Relaxed surfaces of Ti2InP (P63/mmc)

Miller indices refer to the conventional cell with roughly a = 3.4 Å, c = 14.4 Å. A slab's termination, or an adsorbate's site, needn't be the most stable one. Unless it was free, the lattice is the bulk crystal's, which may come from another functional.

A (10-10) slab (8 In, 8 P and 16 Ti atoms), relaxed in r2SCAN:
32
Lattice="3.4116 0 0 0 14.3804 0 0 0 27.503" pbc="T T F"
In 1.706 10.785 7.923
Ti 0 8.508 8.731
Ti 0 13.063 8.731
P 1.706 0.301 9.085
P 1.706 6.889 9.085
Ti 0 1.38 10.368
Ti 0 5.811 10.368
In 0 10.785 10.601
Ti 1.706 8.432 11.142
Ti 1.706 13.139 11.142
In 1.706 3.595 11.276
P 0 7.201 12.292
P 0 14.37 12.292
Ti 1.706 1.353 13.255
Ti 1.706 5.837 13.255
In 1.706 10.785 13.292
In 0 3.595 14.211
Ti 0 8.543 14.248
Ti 0 13.027 14.248
P 1.706 0.01 15.211
P 1.706 7.18 15.211
In 0 10.785 16.227
Ti 0 1.241 16.361
Ti 0 5.949 16.361
In 1.706 3.595 16.902
Ti 1.706 8.57 17.135
Ti 1.706 13.001 17.135
P 0 7.491 18.418
P 0 14.08 18.418
Ti 1.706 1.317 18.772
Ti 1.706 5.873 18.772
In 0 3.595 19.58

A (10-11) slab (8 In, 8 P and 16 Ti atoms), relaxed in r2SCAN with the first 13 atoms held:
32
Lattice="3.4116 0 0 1.7058 14.6807 0 0 0 27.2712" pbc="T T F"
P 3.412 12.897 11.48
In 1.706 9.177 11.721
Ti 3.412 6.778 12.234
Ti 1.706 14.019 12.716
P 1.706 5.259 12.927
Ti 3.412 11.18 13.138
Ti 3.412 3.74 13.621
In 1.706 1.341 14.133
P 1.706 12.302 14.374
In 3.412 8.583 14.615
Ti 1.706 6.183 15.128
Ti 3.412 13.425 15.61
P 3.412 4.665 15.821
Ti 3.412 12.272 7.97
P 1.706 13.835 8.41
In 3.412 9.563 9.019
Ti 1.706 7.252 9.651
P 3.412 5.638 9.842
Ti 3.412 14.638 9.878
Ti 1.706 11.875 10.096
Ti 1.706 4.278 10.79
In 3.412 1.929 11.245
Ti 1.706 10.624 16.035
Ti 1.706 3.269 16.739
In 3.412 0.874 16.759
In 1.706 8.08 17.388
P 3.412 11.541 17.435
Ti 3.412 5.676 17.965
Ti 1.706 13.014 18.122
P 1.706 4.394 19.049
Ti 3.412 2.731 19.075
In 1.706 0.364 19.408

A (20-21) slab (16 In, 16 P and 32 Ti atoms), relaxed in r2SCAN with the first 28 atoms held:
64
Lattice="3.4116 0 0 1.7058 28.9121 0 0 0 28.431" pbc="T T F"
Ti 1.706 26.766 11.759
In 1.706 10.024 12.019
P 3.412 20.854 12.141
In 3.412 2.771 12.264
Ti 1.706 14.942 12.524
Ti 3.412 7.688 12.769
P 3.412 28.006 12.876
Ti 1.706 19.412 12.983
Ti 3.412 12.159 13.228
In 1.706 24.329 13.488
P 1.706 6.247 13.611
In 3.412 17.076 13.733
Ti 3.412 0.335 13.994
Ti 3.412 21.994 14.238
P 1.706 13.399 14.346
Ti 3.412 4.805 14.453
Ti 3.412 26.464 14.698
In 3.412 9.722 14.958
P 1.706 20.552 15.08
In 1.706 2.469 15.203
Ti 3.412 14.64 15.463
Ti 1.706 7.387 15.708
P 1.706 27.704 15.815
Ti 3.412 19.11 15.922
Ti 1.706 11.857 16.167
In 3.412 24.027 16.427
P 3.412 5.945 16.55
In 1.706 16.774 16.672
Ti 3.412 12.727 7.971
In 1.706 24.829 8.157
P 1.706 14.326 8.26
Ti 3.412 22.489 8.722
P 1.706 20.841 8.921
In 3.412 10.134 9.285
Ti 3.412 26.985 9.253
Ti 3.412 15.261 9.648
P 1.706 28.53 9.802
Ti 1.706 12.539 10.128
Ti 3.412 19.645 10.097
Ti 1.706 7.902 10.15
P 3.412 6.317 10.503
In 1.706 17.361 10.844
In 3.412 24.551 10.824
Ti 1.706 0.651 11.114
Ti 1.706 22.174 11.114
P 3.412 13.683 11.41
Ti 1.706 5.06 11.582
Ti 1.706 21.724 17.119
Ti 3.412 28.824 17.076
P 3.412 12.905 17.465
Ti 1.706 4.613 17.579
Ti 1.706 26.129 17.587
In 1.706 9.47 17.79
In 3.412 2.205 17.869
Ti 1.706 14.378 18.127
P 3.412 20.461 18.205
Ti 3.412 7.125 18.601
Ti 1.706 18.87 18.552
P 3.412 27.083 18.967
In 3.412 16.535 19.29
Ti 1.706 28.659 19.489
P 1.706 5.936 19.786
Ti 3.412 4.284 19.967
In 1.706 1.932 20.529

A (10-12) slab (8 In, 8 P and 16 Ti atoms), relaxed in r2SCAN:
32
Lattice="3.4116 0 0 0 15.5471 0 0 0 25.7451" pbc="T T F"
Ti 0 10.963 7.914
P 0 4.132 8.432
In 0 8.129 8.537
P 1.706 12.43 8.59
Ti 1.706 5.767 8.672
Ti 1.706 2.675 9.247
In 0 0.204 9.334
Ti 1.706 10.213 9.952
Ti 0 12.985 10.18
Ti 0 4.871 10.905
In 1.706 7.349 11.174
P 1.706 3.303 11.522
P 0 10.991 11.48
Ti 0 1.677 11.92
In 1.706 14.772 11.962
Ti 1.706 11.928 12.846
Ti 0 9.06 12.899
Ti 1.706 3.764 13.825
In 0 6.216 13.784
P 0 2.137 14.223
P 1.706 9.996 14.265
In 0 13.638 14.571
Ti 1.706 0.569 14.84
Ti 1.706 8.003 15.565
Ti 0 10.774 15.793
In 1.706 5.236 16.411
Ti 0 2.765 16.498
Ti 0 15.221 17.073
P 0 8.558 17.155
In 1.706 12.858 17.208
P 1.706 1.309 17.313
Ti 1.706 10.024 17.831
